Relaxed crystal structures

GeBr3 (C2/m), relaxed in HSE06+D3:
{"group": "C2/m", "cell": {"a": 6.62, "b": 11.463, "c": 7.557, "beta": 107.36}, "sites": [["Ge", "4i", 0.0506, 0, 0.1683], ["Br", "4i", 0.2495, 0, 0.7419], ["Br", "8j", 0.2459, 0.1636, 0.2738]]}

CsGeBr3 (R3m), relaxed in HSE06+D3:
{"group": "R3m", "cell": {"a": 7.815, "c": 9.833}, "sites": [["Cs", "3a", 0, 0, 0], ["Ge", "3a", 0, 0, 0.4788], ["Br", "9b", 0.1598, 0.8402, 0.3437]]}

RbGeBr3 (Pm-3m), relaxed in HSE06+D3:
{"group": "Pm-3m", "cell": {"a": 5.438}, "sites": [["Rb", "1a", 0, 0, 0], ["Ge", "1b", 0.5, 0.5, 0.5], ["Br", "3c", 0, 0.5, 0.5]]}

Rb2GeBr6 (Fm-3m), relaxed in HSE06+D3:
{"group": "Fm-3m", "cell": {"a": 10.312}, "sites": [["Ge", "4a", 0, 0, 0], ["Rb", "8c", 0.25, 0.25, 0.25], ["Br", "24e", 0.2396, 0, 0]]}

K2GeBr6 (Fm-3m), relaxed in HSE06+D3:
{"group": "Fm-3m", "cell": {"a": 10.192}, "sites": [["Ge", "4a", 0, 0, 0], ["K", "8c", 0.25, 0.25, 0.25], ["Br", "24e", 0.2417, 0, 0]]}

Tl2GeBr6 (Fm-3m), relaxed in HSE06+D3:
{"group": "Fm-3m", "cell": {"a": 10.224}, "sites": [["Ge", "4a", 0, 0, 0], ["Tl", "8c", 0.25, 0.25, 0.25], ["Br", "24e", 0.2414, 0, 0]]}

Rb2GeBr5Cl (I4mm), relaxed in HSE06+D3:
{"group": "I4mm", "cell": {"a": 7.264, "c": 10.201}, "sites": [["Ge", "2a", 0, 0, 0], ["Br", "2a", 0, 0, 0.2423], ["Cl", "2a", 0, 0, 0.7745], ["Br", "8c", 0.2403, 0.2403, 0.001], ["Rb", "4b", 0, 0.5, 0.2514]]}

TiGeBr6 (R-3), relaxed in HSE06+D3:
{"group": "R-3", "cell": {"a": 6.476, "c": 17.761}, "sites": [["Ti", "3a", 0, 0, 0], ["Ge", "3b", 0, 0, 0.5], ["Br", "18f", -0.0164, 0.3079, 0.0797]]}

ZrGeBr6 (R-3), relaxed in HSE06+D3:
{"group": "R-3", "cell": {"a": 6.617, "c": 18.21}, "sites": [["Zr", "3a", 0, 0, 0], ["Ge", "3b", 0, 0, 0.5], ["Br", "18f", -0.014, 0.3182, 0.0814]]}

HfGeBr6 (R-3), relaxed in HSE06+D3:
{"group": "R-3", "cell": {"a": 6.614, "c": 18.186}, "sites": [["Hf", "3a", 0, 0, 0], ["Ge", "3b", 0, 0, 0.5], ["Br", "18f", -0.0146, 0.3162, 0.0813]]}

HfGeBr6 (R3), relaxed in HSE06+D3:
{"group": "R3", "cell": {"a": 6.762, "c": 18.298}, "sites": [["Hf", "3a", 0, 0, 0.3333], ["Ge", "3a", 0, 0, 0.6667], ["Br", "9b", 0.3406, -0.0157, 0.0831], ["Br", "9b", 0.6495, -0.0211, -0.0817]]}

CdHfBr6 (R3), relaxed in HSE06+D3:
{"group": "R3", "cell": {"a": 6.701, "c": 18.497}, "sites": [["Hf", "3a", 0, 0, 0.3333], ["Cd", "3a", 0, 0, 0.6647], ["Br", "9b", 0.3374, -0.0161, 0.0826], ["Br", "9b", 0.6493, -0.0195, -0.0833]]}

CdHfBr6 (R-3), relaxed in HSE06+D3:
{"group": "R-3", "cell": {"a": 6.585, "c": 18.125}, "sites": [["Hf", "3a", 0, 0, 0], ["Cd", "3b", 0, 0, 0.5], ["Br", "18f", -0.0145, 0.3177, 0.0813]]}

HfGeBr6 (P312), relaxed in HSE06+D3:
{"group": "P312", "cell": {"a": 6.747, "c": 6.157}, "sites": [["Hf", "1c", "1/3", "2/3", 0], ["Ge", "1e", "2/3", "1/3", 0], ["Br", "6l", 0.3336, -0.0181, 0.2448]]}

TiGeBr6 (R3), relaxed in HSE06+D3:
{"group": "R3", "cell": {"a": 6.609, "c": 17.879}, "sites": [["Ti", "3a", 0, 0, 0.3333], ["Ge", "3a", 0, 0, 0.6674], ["Br", "9b", 0.3389, -0.0235, 0.0825], ["Br", "9b", 0.6447, -0.0306, -0.08]]}

TiGeBr6 (C2), relaxed in HSE06+D3:
{"group": "C2", "cell": {"a": 6.6, "b": 11.454, "c": 6.425, "beta": 110}, "sites": [["Ti", "2a", 0, 0.3333, 0], ["Ge", "2a", 0, 0.6661, 0], ["Br", "4c", 0.7329, 0.9863, 0.2445], ["Br", "4c", 0.2323, 0.1793, 0.2416], ["Br", "4c", 0.2695, 0.8346, 0.236]]}

TiGeBr6 (P31m), relaxed in HSE06+D3:
{"group": "P31m", "cell": {"a": 6.456, "c": 6.863}, "sites": [["Ti", "1a", 0, 0, 0], ["Ge", "1a", 0, 0, 0.4791], ["Br", "3c", 0.3111, 0, 0.2441], ["Br", "3c", 0.6841, 0, 0.8141]]}
